Relaxed crystal structures

LaRhPb (P-62m), relaxed in r2SCAN:
{"group": "P-62m", "cell": {"a": 7.751, "c": 4.156}, "sites": [["La", "3f", 0.5879, 0, 0], ["Pb", "3g", 0.2535, 0, 0.5], ["Rh", "1a", 0, 0, 0], ["Rh", "2d", "1/3", "2/3", 0.5]]}

NdRhSi (P213), relaxed in r2SCAN:
{"group": "P2_13", "cell": {"a": 6.313}, "sites": [["Nd", "4a", 0.1262, 0.1262, 0.1262], ["Rh", "4a", 0.4265, 0.4265, 0.4265], ["Si", "4a", 0.8359, 0.8359, 0.8359]]}

NdRhSi (P4/nmm), relaxed in r2SCAN:
{"group": "P4/nmm", "origin": 2, "cell": {"a": 4.098, "c": 7.209}, "sites": [["Nd", "2c", 0.25, 0.25, 0.6717], ["Rh", "2a", 0.75, 0.25, 0], ["Si", "2c", 0.25, 0.25, 0.1835]]}

PrRhSi (P213), relaxed in r2SCAN:
{"group": "P2_13", "cell": {"a": 6.343}, "sites": [["Pr", "4a", 0.1283, 0.1283, 0.1283], ["Rh", "4a", 0.4245, 0.4245, 0.4245], ["Si", "4a", 0.8373, 0.8373, 0.8373]]}
